Relaxed structures from a DFT study of Sn on Si's site next to interstitial C in Si (Fd-3m)

They can include metastable forms and reference structures, such as a clean host or a free molecule. Learned potentials proposed many of the starting structures, and made any amorphous part.

A periodic cell (CSi255Sn, charge +1, net moment 1 μB), relaxed in HSE06:
257
Lattice="-10.8781 10.8781 10.8781 10.8781 -10.8781 10.8781 10.8781 10.8781 -10.8781" pbc="T T T"
Si 9.523 9.519 -9.516
Si 10.912 8.196 -8.149
Si 9.513 12.232 -6.791
Si 6.795 14.952 -6.796
Si 9.611 6.928 -6.677
Si 6.969 9.576 -6.591
Si 10.898 5.444 -5.404
Si 5.434 10.889 -5.378
Si 8.154 13.595 -5.434
Si 5.44 16.312 -5.437
Si 5.41 5.332 -5.251
Si 8.265 8.187 -5.252
Si 9.512 4.085 -4.067
Si 14.95 4.103 -4.105
Si 12.256 6.806 -4.052
Si 4.083 14.945 -4.085
Si 4.028 4.008 -3.954
Si 6.811 6.786 -4.017
Si 4.085 9.512 -4.034
Si 9.589 9.569 -3.954
Si 6.81 12.253 -4.043
Si 5.441 2.674 -2.657
Si 10.877 2.72 -2.719
Si 2.691 5.433 -2.664
Si 8.171 5.426 -2.675
Si 13.61 5.44 -2.707
Si 5.443 8.154 -2.679
Si 10.923 8.156 -2.657
Si 2.714 10.883 -2.698
Si 8.164 10.906 -2.664
Si 5.435 13.607 -2.7
Si 9.517 1.36 -1.358
Si 12.237 4.08 -1.358
Si 17.675 4.076 -1.364
Si 4.076 17.672 -1.362
Si 4.071 1.327 -1.322
Si 1.335 4.071 -1.327
Si 6.799 4.067 -1.329
Si 4.073 6.795 -1.331
Si 9.53 6.798 -1.33
Si 1.353 9.521 -1.344
Si 6.802 9.524 -1.331
Si 4.076 12.244 -1.344
Si 5.442 -0.022 0.021
Si 2.714 2.712 0.013
Si 8.165 2.709 0.015
Si 13.6 2.718 -0.007
Si 19.031 2.709 -0.002
Si -0.019 5.436 0.019
Si 5.438 5.434 0.018
Si 10.888 5.432 0.015
Si 2.711 8.163 0.016
Si 8.163 8.159 0.018
Si 5.434 10.886 0.015
Si 2.71 13.608 0.006
Si 2.716 19.033 -0.003
Si 6.803 1.348 1.368
Si 12.284 1.313 1.354
Si 17.658 1.349 1.351
Si 1.353 1.353 1.365
Si 4.076 4.073 1.369
Si 9.541 4.056 1.368
Si 14.96 4.073 1.357
Si 1.35 6.797 1.367
Si 6.802 6.795 1.37
Si 12.248 6.794 1.368
Si 4.066 9.531 1.369
Si 9.524 9.521 1.369
Si 6.8 12.247 1.367
Si 1.327 12.27 1.363
Si 4.075 14.965 1.361
Si 1.355 17.681 1.361
Si 5.441 -2.722 2.721
Si 13.682 -0.085 2.681
Si 2.731 0.008 2.718
Si 8.166 -0.009 2.723
Si 19.034 -0.006 2.712
Si -0.009 2.711 2.72
Si 5.446 2.717 2.72
Si 10.913 2.684 2.714
Si 16.318 2.713 2.719
Si 2.712 5.435 2.719
Si 8.172 5.425 2.717
Si 13.606 5.431 2.723
Si -0.01 8.161 2.719
Si 5.434 8.163 2.718
Si 10.88 8.151 2.72
Si 2.696 10.901 2.717
Si 8.162 10.885 2.719
Si -0.052 13.649 2.715
Si 5.436 13.607 2.719
Si 2.716 16.326 2.719
Si 16.557 -2.96 3.33
Si 4.077 -4.071 4.078
Si 9.523 -4.076 4.083
Si 6.803 -1.367 4.079
Si 12.273 -1.382 4.065
Si 1.383 -1.334 4.091
Si 9.538 1.343 4.075
Si 14.979 1.324 4.065
Si 4.088 1.36 4.074
Si 1.351 4.073 4.073
Si 6.809 4.072 4.073
Si 12.254 4.059 4.075
Si -1.376 6.798 4.069
Si 4.075 6.799 4.071
Si 9.525 6.788 4.073
Si 1.348 9.527 4.071
Si 6.799 9.522 4.071
Si 12.237 9.509 4.074
Si 4.07 12.249 4.071
Si -1.378 12.251 4.073
Si 1.346 14.975 4.073
Si 14.899 -4.25 4.288
Si 5.441 -5.424 5.428
Si 10.88 -5.435 5.444
Si 2.723 -2.716 5.447
Si 8.163 -2.721 5.442
Si 5.441 -0.008 5.432
Si 10.905 -0.016 5.431
Si 2.716 2.711 5.424
Si 8.171 2.708 5.427
Si 13.613 2.692 5.43
Si -0.02 5.433 5.418
Si 5.44 5.435 5.42
Si 10.889 5.426 5.427
Si -2.736 8.156 5.428
Si 2.711 8.163 5.421
Si 8.162 8.157 5.42
Si -5.443 10.874 5.447
Si -0.013 10.889 5.425
Si 5.434 10.886 5.421
Si 2.708 13.61 5.425
Si 13.586 -2.715 5.5
Si 0.005 0.004 5.456
Si -2.725 13.577 5.474
Si 9.518 -6.797 6.8
Si 6.801 -4.078 6.8
Si 12.222 -4.091 6.835
Si 4.084 -1.358 6.804
Si 9.53 -1.364 6.793
Si 6.805 1.349 6.781
Si 1.365 1.367 6.805
Si 12.245 1.352 6.798
Si -1.362 4.079 6.8
Si 4.076 4.071 6.768
Si 9.526 4.071 6.784
Si -4.081 6.796 6.801
Si 1.332 6.802 6.758
Si 6.798 6.799 6.772
Si 12.248 6.792 6.781
Si -6.801 9.513 6.804
Si -1.384 9.525 6.773
Si 4.07 9.527 6.774
Si 9.526 9.521 6.768
Si -4.087 12.219 6.827
Si 1.347 12.25 6.78
Si 6.795 12.265 6.758
Si 8.163 -0.004 8.147
Si 5.431 2.706 8.126
Si 2.683 5.422 8.091
Si 8.158 5.439 8.126
Si 13.601 5.434 8.147
Si -0.034 8.155 8.113
Si 5.435 8.162 8.121
Si 10.891 8.166 8.126
Si 2.708 10.889 8.127
Si 8.175 10.915 8.091
Si 5.442 13.631 8.113
Si 10.875 -8.157 8.162
Si 8.159 -5.439 8.161
Si 5.443 -2.719 8.162
Si 10.868 -2.716 8.179
Si 2.723 0.001 8.163
Si -0.002 2.722 8.162
Si 10.879 2.718 8.153
Si -2.72 5.438 8.161
Si -5.44 8.154 8.162
Si -8.16 10.874 8.163
Si -2.721 10.865 8.172
Si 4.025 6.79 9.423
Si 1.304 9.535 9.449
Si 6.807 9.572 9.422
Si 4.062 12.293 9.449
Si 4.089 -4.079 9.527
Si 9.51 -4.082 9.529
Si 6.803 -1.358 9.516
Si 4.085 1.363 9.514
Si 9.516 1.357 9.507
Si -4.077 4.087 9.529
Si 1.361 4.085 9.509
Si 6.8 4.061 9.466
Si 12.24 4.081 9.507
Si -1.357 6.8 9.514
Si 9.536 6.796 9.466
Si -4.08 9.507 9.527
Si 12.234 9.512 9.514
Si 9.512 12.236 9.509
Si 1.392 -1.353 9.556
Si -1.352 1.384 9.551
Si 5.352 5.383 10.753
Si 2.643 8.145 10.757
Si 8.214 8.245 10.753
Si 5.452 10.954 10.757
Si 5.443 -5.444 10.88
Si 2.741 -2.723 10.899
Si 8.153 -2.718 10.882
Si 0.007 0.005 10.892
Si 5.442 0.003 10.875
Si 10.867 0.009 10.884
Si -2.717 2.738 10.898
Si 2.718 2.722 10.87
Si 8.139 2.715 10.853
Si -5.441 5.444 10.882
Si 0.01 5.444 10.876
Si 10.882 5.458 10.853
Si -2.715 8.154 10.88
Si 0.001 10.875 10.872
Si 6.52 7.077 11.846
Si 4.082 9.515 11.982
Si 9.502 -6.808 12.246
Si 6.795 -4.081 12.238
Si 4.092 -1.357 12.246
Si 9.51 -1.356 12.239
Si 1.366 1.366 12.243
Si 6.794 1.364 12.239
Si -1.351 4.095 12.246
Si 4.078 4.074 12.24
Si 9.482 4.115 12.167
Si -4.078 6.802 12.238
Si 1.369 6.817 12.229
Si -6.802 9.505 12.246
Si -1.354 9.515 12.235
C 5.315 8.282 12.51
Si 8.146 -5.444 13.597
Si 5.441 -2.722 13.599
Si 2.711 -0.013 13.597
Si 8.149 0.003 13.598
Si 0.008 2.728 13.598
Si 5.401 2.685 13.607
Si 2.725 5.441 13.59
Si -2.715 5.451 13.597
Sn 7.939 5.658 13.641
Si 0.006 8.157 13.597
Si -4.079 4.094 14.947
Si 4.085 -4.084 14.957
Si 6.789 -1.358 14.956
Si 4.052 1.335 14.97
Si -1.354 1.368 14.951
Si 1.365 4.084 14.966
Si 6.669 3.986 15.08
Si 2.727 -2.722 16.31
Si 0.007 0.002 16.302
Si -2.714 2.739 16.296
Si 2.714 2.714 16.334
Si 1.351 1.353 17.683
Si -0.003 0 21.748

A periodic cell (CSi255Sn), relaxed in HSE06:
257
Lattice="-10.8781 10.8781 10.8781 10.8781 -10.8781 10.8781 10.8781 10.8781 -10.8781" pbc="T T T"
Si 9.517 9.519 -9.516
Si 10.865 8.167 -8.143
Si 9.504 6.805 -6.789
Si 10.873 5.447 -5.438
Si 8.146 8.171 -5.437
Si 9.516 4.087 -4.084
Si 6.788 6.806 -4.083
Si 12.229 6.81 -4.084
Si 4.083 9.528 -4.077
Si 9.498 9.544 -4.085
Si 6.776 12.284 -4.094
Si 3.927 14.915 -3.852
Si 5.443 2.722 -2.712
Si 2.739 5.441 -2.736
Si 8.146 5.442 -2.731
Si 13.593 5.442 -2.735
Si 5.436 8.166 -2.717
Si 10.863 8.175 -2.734
Si 2.722 10.885 -2.715
Si 8.138 10.911 -2.73
Si 5.439 13.582 -2.646
Si 2.615 16.293 -2.527
Si 9.524 1.364 -1.355
Si 6.8 4.085 -1.355
Si 12.23 4.076 -1.389
Si 4.08 6.802 -1.358
Si 9.501 6.806 -1.384
Si 1.361 9.521 -1.36
Si 6.793 9.533 -1.366
Si 4.085 1.376 -1.333
Si 4.069 12.218 -1.317
Si 1.287 14.913 -1.235
Si 13.589 2.692 -0.059
Si 0 -0.001 -0.001
Si 10.881 0.001 0.005
Si 2.72 2.732 0.011
Si 8.161 2.725 0.005
Si 5.439 5.444 0.003
Si 10.858 5.436 -0.042
Si 2.717 8.16 0.003
Si 8.152 8.165 -0.014
Si -0.002 10.874 0.005
Si 5.44 10.865 0.025
Si 5.437 0.047 0.064
Si 2.711 13.571 0.054
Si -0.048 16.319 0.065
Si 17.688 1.297 1.274
Si 14.949 4.028 1.286
Si 12.213 6.798 1.296
Si 9.514 9.516 1.348
Si 9.541 -1.35 1.392
Si 14.958 -1.352 1.354
Si 4.078 -1.345 1.392
Si 1.359 1.361 1.362
Si 6.805 1.394 1.399
Si 12.246 1.366 1.351
Si 4.077 4.091 1.368
Si 9.526 4.086 1.355
Si 1.351 6.797 1.354
Si 6.802 6.804 1.357
Si 4.075 9.507 1.374
Si 1.35 12.215 1.392
Si 6.801 12.231 1.378
Si -1.395 14.95 1.399
Si 4.074 14.952 1.389
Si 1.344 17.678 1.392
Si 16.328 2.638 2.6
Si 13.544 5.384 2.601
Si 5.439 -2.713 2.738
Si 10.897 -2.714 2.74
Si 16.311 -2.711 2.72
Si 2.711 0.013 2.735
Si 8.165 0.01 2.735
Si 13.607 0.019 2.721
Si 19.03 0.005 2.706
Si -0.006 2.726 2.706
Si 5.435 2.743 2.741
Si 10.889 2.725 2.717
Si 2.71 5.445 2.72
Si 8.165 5.443 2.716
Si -0.019 8.149 2.721
Si 10.875 8.141 2.689
Si 5.44 8.151 2.725
Si 2.713 10.859 2.74
Si 8.167 10.867 2.726
Si -0.011 13.591 2.735
Si 5.441 13.59 2.736
Si 2.713 16.317 2.738
Si 4.073 -4.073 4.09
Si 9.528 -4.076 4.087
Si 14.96 -4.075 4.079
Si 6.802 -1.351 4.089
Si 1.332 -1.333 4.088
Si 12.255 -1.345 4.085
Si 17.672 -1.347 4.075
Si -1.419 1.418 4.07
Si 4.073 1.373 4.089
Si 9.528 1.37 4.083
Si 14.982 1.383 4.069
Si 1.347 4.084 4.075
Si 6.803 4.092 4.086
Si 12.248 4.089 4.078
Si -1.383 6.775 4.069
Si 4.074 6.796 4.079
Si 9.529 6.794 4.08
Si 1.345 9.501 4.085
Si 6.803 9.51 4.082
Si -1.371 12.228 4.083
Si 4.076 12.228 4.087
Si 1.351 14.954 4.089
C 16.433 5.316 4.324
Si 10.888 -5.441 5.439
Si 16.314 -5.437 5.437
Si 2.703 -2.703 5.437
Si 8.166 -2.714 5.441
Si 13.609 -2.711 5.438
Si -0.044 0.044 5.427
Si 5.43 0.005 5.44
Si 10.892 0.016 5.441
Si 16.314 0.014 5.439
Si 2.707 2.732 5.441
Si 8.149 2.713 5.438
Si 13.621 2.748 5.439
Si -2.822 2.822 5.386
Si -0.014 5.442 5.439
Si 5.436 5.441 5.437
Si 10.853 5.403 5.45
Si -2.748 8.135 5.439
Si 2.71 8.146 5.438
Si 8.164 8.148 5.437
Si -5.403 10.903 5.45
Si -0.016 10.864 5.441
Si 5.441 10.868 5.439
Si -2.714 13.607 5.438
Si 2.713 13.59 5.441
Si -5.608 5.608 6.01
Si 6.802 -4.077 6.792
Si 12.253 -4.076 6.788
Si 4.067 -1.352 6.794
Si 9.53 -1.349 6.791
Si 1.334 1.379 6.793
Si 6.79 1.362 6.794
Si 12.253 1.379 6.8
Si -1.406 4.102 6.785
Si 4.072 4.089 6.795
Si 9.498 4.056 6.81
Si 1.35 6.795 6.802
Si 6.801 6.787 6.794
Si -1.379 9.503 6.8
Si 4.076 9.502 6.788
Si 9.535 9.5 6.79
Si 1.348 12.226 6.791
Si 6.807 12.227 6.791
Si -4.056 12.257 6.81
Si -6.787 14.954 6.794
Si 4.077 14.954 6.792
Si 12.158 6.677 6.916
Si -6.677 9.598 6.916
Si -4.036 6.949 7.025
Si 8.165 -5.443 8.142
Si 5.435 -2.715 8.143
Si 10.896 -2.712 8.138
Si 2.703 0.015 8.144
Si 8.161 0.008 8.145
Si -0.033 2.74 8.148
Si 5.435 2.732 8.147
Si 5.436 8.138 8.142
Si 2.712 10.86 8.138
Si 8.171 10.863 8.141
Si -0.008 13.595 8.145
Si 5.443 13.591 8.142
Si 10.876 2.716 8.174
Si -2.704 5.438 8.233
Si 2.712 5.442 8.161
Si 8.155 5.435 8.166
Si -0.007 8.155 8.164
Si 10.862 8.151 8.191
Si -8.151 10.894 8.191
Si -2.717 10.88 8.174
Si -5.415 8.261 8.35
Si 6.804 -6.804 9.499
Si 12.268 -6.805 9.485
Si 4.081 -4.082 9.498
Si 9.542 -4.079 9.479
Si 1.351 -1.351 9.501
Si 6.802 -1.352 9.49
Si -1.369 1.369 9.518
Si 4.071 1.376 9.495
Si 9.514 1.354 9.523
Si 1.345 4.085 9.512
Si 6.793 4.078 9.523
Si 4.076 6.798 9.52
Si 9.501 6.793 9.545
Si -9.513 9.513 9.53
Si 1.356 9.517 9.518
Si 6.804 9.488 9.484
Si 4.079 12.213 9.479
Si -4.084 4.083 9.568
Si -6.815 6.814 9.587
Si -1.34 6.809 9.562
Si -4.035 9.59 9.643
Si 8.171 -8.171 10.843
Si 10.918 -5.438 10.821
Si 2.716 -2.717 10.844
Si 8.186 -2.711 10.819
Si 5.441 0.019 10.837
Si 5.437 10.837 10.82
Si 5.442 -5.443 10.853
Si -0.004 0.003 10.871
Si -2.715 2.715 10.904
Si 2.713 2.725 10.865
Si 8.153 2.717 10.884
Si -5.444 5.444 10.92
Si 0.013 5.438 10.904
Si 5.434 5.439 10.881
Si -8.173 8.173 10.927
Si -2.693 8.166 10.932
Si 2.718 8.161 10.881
Si 8.145 8.158 10.889
Si 9.58 -6.81 12.153
Si 6.85 -4.071 12.163
Si 9.512 -1.368 12.229
Si 4.08 -1.336 12.175
Si 1.362 1.364 12.226
Si 6.792 1.352 12.233
Si 4.074 4.076 12.236
Si 6.787 6.8 12.246
Si -1.353 4.077 12.256
Si -4.074 6.804 12.267
Si 1.37 6.803 12.253
Si 8.24 -5.45 13.479
Si 5.493 -2.668 13.48
Si 2.736 0.002 13.567
Si 8.152 -0.011 13.595
Si 0.011 2.71 13.604
Si 5.435 2.713 13.594
Si -2.712 5.437 13.614
Si 2.726 5.438 13.603
Si 8.135 5.443 13.619
Si 4.375 -4.377 14.578
Si 6.772 -6.772 14.691
Si 1.399 -1.4 14.886
Si 6.789 -1.37 14.957
Si -1.328 1.328 14.962
Si 4.084 1.349 14.958
Si -4.069 4.068 14.967
Si 1.368 4.075 14.96
Si 6.785 4.075 14.964
Sn 2.947 -2.948 16.331
Si 0.053 -0.054 16.306
Si -2.698 2.698 16.314
Si 2.73 2.713 16.315
Si -5.437 5.437 16.317
Si 1.378 1.342 17.668
Si -1.349 4.071 17.669
Si 0.015 2.707 19.019
Si -1.349 1.348 20.374

A periodic cell (CSi255Sn, charge -1, net moment 1 μB), relaxed in HSE06:
257
Lattice="-10.8781 10.8781 10.8781 10.8781 -10.8781 10.8781 10.8781 10.8781 -10.8781" pbc="T T T"
Si 9.516 9.523 -9.517
Si 10.866 8.168 -8.147
Si 9.505 6.806 -6.792
Si 5.437 5.44 -5.438
Si 10.873 5.447 -5.44
Si 8.146 8.172 -5.44
Si 9.515 4.086 -4.087
Si 6.788 6.806 -4.084
Si 12.23 6.81 -4.086
Si 4.083 9.532 -4.077
Si 9.499 9.544 -4.086
Si 6.779 12.282 -4.089
Si 3.973 14.886 -3.84
Si 5.444 2.717 -2.713
Si 2.738 5.44 -2.735
Si 8.144 5.442 -2.734
Si 13.593 5.443 -2.735
Si 5.434 8.167 -2.719
Si 10.862 8.175 -2.737
Si 2.725 10.887 -2.711
Si 8.14 10.909 -2.731
Si 5.44 13.552 -2.628
Si 2.636 16.272 -2.55
Si 9.523 1.362 -1.357
Si 6.8 4.082 -1.357
Si 12.229 4.077 -1.388
Si 4.08 6.802 -1.359
Si 9.497 6.807 -1.388
Si 1.363 9.521 -1.361
Si 6.79 9.533 -1.367
Si 4.083 1.37 -1.338
Si 4.074 12.203 -1.298
Si 1.294 14.92 -1.24
Si 13.59 2.689 -0.064
Si 10.883 0.001 0.005
Si 2.719 2.729 0.007
Si 8.164 2.725 0.006
Si 5.44 5.442 0.002
Si 10.853 5.441 -0.045
Si 2.716 8.157 0.004
Si 8.149 8.166 -0.017
Si -0.001 10.874 0.005
Si 5.438 10.852 0.04
Si 5.439 0.046 0.063
Si 2.711 13.57 0.053
Si -0.047 16.317 0.063
Si 17.683 1.311 1.284
Si 14.945 4.024 1.278
Si 12.203 6.806 1.29
Si 9.511 9.514 1.345
Si 9.541 -1.351 1.391
Si 4.076 -1.348 1.386
Si 14.96 -1.35 1.355
Si 1.355 1.362 1.361
Si 6.806 1.394 1.398
Si 12.247 1.366 1.35
Si 4.077 4.088 1.365
Si 9.53 4.086 1.356
Si 1.35 6.796 1.355
Si 6.803 6.801 1.356
Si 4.075 9.497 1.384
Si 1.351 12.215 1.392
Si 6.802 12.229 1.38
Si -1.394 14.95 1.398
Si 4.076 14.953 1.384
Si 1.348 17.68 1.386
Si 16.325 2.657 2.613
Si 13.546 5.392 2.573
Si 5.44 -2.713 2.735
Si 10.899 -2.712 2.741
Si 16.315 -2.71 2.718
Si 2.71 0.012 2.731
Si 8.169 0.013 2.735
Si 13.61 0.022 2.723
Si 19.029 0.012 2.706
Si -0.012 2.727 2.706
Si 5.437 2.744 2.74
Si 10.899 2.731 2.721
Si 2.71 5.442 2.718
Si 8.168 5.444 2.716
Si -0.022 8.146 2.723
Si 5.441 8.143 2.731
Si 10.875 8.154 2.689
Si 2.712 10.857 2.741
Si 8.167 10.868 2.726
Si -0.013 13.587 2.735
Si 5.439 13.591 2.734
Si 2.713 16.317 2.734
Si 4.068 -4.068 4.087
Si 9.529 -4.076 4.086
Si 14.966 -4.074 4.082
Si 6.803 -1.351 4.087
Si 1.325 -1.325 4.088
Si 12.256 -1.343 4.086
Si 17.672 -1.344 4.074
Si -1.436 1.436 4.076
Si 4.072 1.373 4.086
Si 9.534 1.373 4.083
Si 14.98 1.389 4.071
Si 1.344 4.084 4.074
Si 6.805 4.094 4.086
Si 12.266 4.098 4.074
Si -1.389 6.776 4.07
Si 4.074 6.79 4.082
Si 9.535 6.796 4.077
Si 1.343 9.5 4.086
Si 6.805 9.507 4.082
Si -1.374 12.222 4.083
Si 4.076 12.227 4.086
Si 1.351 14.953 4.087
Si 5.435 -5.435 5.437
Si 2.698 -2.698 5.435
Si 8.167 -2.713 5.44
Si 13.612 -2.709 5.437
Si 5.431 0.005 5.438
Si 10.897 0.02 5.445
Si 16.316 0.018 5.438
Si -0.054 0.054 5.425
Si 2.706 2.732 5.438
Si 8.153 2.715 5.438
Si -2.847 2.847 5.39
Si 13.636 2.757 5.449
Si -0.018 5.441 5.438
Si 5.438 5.441 5.44
Si 10.862 5.406 5.446
Si -2.757 8.121 5.449
Si 2.709 8.144 5.437
Si 8.169 8.147 5.437
Si -5.406 10.895 5.446
Si -0.02 10.86 5.445
Si 5.441 10.866 5.438
Si -2.715 13.603 5.438
Si 2.712 13.59 5.44
Si -5.677 5.677 6.067
Si 6.802 -4.077 6.791
Si 12.256 -4.076 6.786
Si 4.068 -1.352 6.792
Si 9.531 -1.347 6.79
Si 1.335 1.379 6.792
Si 6.792 1.363 6.792
Si 12.261 1.386 6.8
Si -1.404 4.099 6.789
Si 4.072 4.09 6.794
Si 9.506 4.058 6.805
Si 1.346 6.795 6.801
Si 6.805 6.788 6.795
Si -1.386 9.495 6.8
Si 4.076 9.5 6.785
Si 9.541 9.499 6.789
Si 1.347 12.225 6.79
Si 6.808 12.226 6.79
Si -4.058 12.25 6.805
Si -6.788 14.952 6.795
Si 4.077 14.954 6.791
Si 12.183 6.675 6.901
Si -6.675 9.574 6.901
Si -4.008 6.905 7.038
Si 8.167 -5.444 8.14
Si 5.435 -2.715 8.143
Si 10.899 -2.712 8.135
Si 2.703 0.016 8.141
Si 8.161 0.008 8.145
Si -0.031 2.738 8.147
Si 5.436 2.734 8.144
Si 5.438 8.14 8.143
Si 2.712 10.857 8.135
Si 8.174 10.861 8.14
Si -0.008 13.595 8.145
Si 5.444 13.59 8.14
Si 10.879 2.719 8.175
Si -2.674 5.438 8.25
Si 2.711 5.444 8.159
Si 8.161 5.434 8.165
Si 10.876 8.141 8.178
Si -0.009 8.153 8.167
Si -8.141 10.88 8.178
Si -2.719 10.877 8.175
Si -5.394 8.242 8.328
Si 6.803 -6.803 9.497
Si 12.263 -6.805 9.488
Si 4.08 -4.08 9.5
Si 9.545 -4.078 9.475
Si 6.801 -1.351 9.49
Si 1.349 -1.349 9.498
Si -1.369 1.369 9.519
Si 4.072 1.381 9.49
Si 9.516 1.355 9.522
Si 1.345 4.088 9.512
Si 6.796 4.078 9.521
Si 4.077 6.798 9.519
Si 9.508 6.795 9.54
Si -9.509 9.509 9.524
Si 1.357 9.515 9.517
Si 6.804 9.493 9.488
Si 4.078 12.211 9.475
Si -4.078 4.078 9.563
Si -6.806 6.806 9.566
Si -1.324 6.804 9.581
Si -4.042 9.584 9.638
Si 8.169 -8.17 10.844
Si 10.911 -5.439 10.826
Si 2.713 -2.713 10.842
Si 8.189 -2.712 10.814
Si 5.437 0.025 10.833
Si 5.439 10.845 10.826
Si 5.442 -5.442 10.853
Si -0.004 0.004 10.871
Si -2.716 2.716 10.905
Si 2.712 2.729 10.861
Si 8.153 2.714 10.884
Si -5.442 5.442 10.912
Si 0.026 5.44 10.918
Si 5.436 5.438 10.88
Si -8.164 8.164 10.913
Si -2.692 8.167 10.931
Si 2.721 8.162 10.882
Si 8.149 8.159 10.886
Si -10.875 10.875 10.873
Si 9.567 -6.805 12.162
Si 6.854 -4.067 12.156
Si 9.512 -1.369 12.229
Si 4.072 -1.325 12.169
Si 6.792 1.348 12.235
Si 1.364 1.367 12.223
Si 4.077 4.075 12.235
Si 6.79 6.801 12.243
Si -1.351 4.076 12.258
Si -4.074 6.802 12.262
Si 1.382 6.803 12.262
Si 8.221 -5.447 13.491
Si 5.486 -2.668 13.451
Si 2.724 0.004 13.567
Si 8.147 -0.021 13.599
Si 0.01 2.711 13.604
Si 5.434 2.71 13.594
Si -2.713 5.439 13.612
Si 2.735 5.437 13.609
Si 8.135 5.441 13.619
Si 4.345 -4.345 14.554
Si 6.722 -6.722 14.727
Si 1.385 -1.385 14.898
Si 6.78 -1.388 14.953
Si -1.338 1.338 14.964
Si 4.082 1.343 14.955
Si -4.076 4.076 14.965
Si 1.371 4.073 14.96
Si 6.784 4.073 14.964
C 5.51 -5.511 15.236
Sn 2.964 -2.964 16.292
Si 0.039 -0.039 16.298
Si -2.707 2.707 16.311
Si 2.731 2.709 16.315
Si 0.012 5.437 16.316
Si 1.379 1.337 17.667
Si -1.348 4.07 17.668
Si 0.017 2.704 19.018
Si -1.349 1.349 20.375
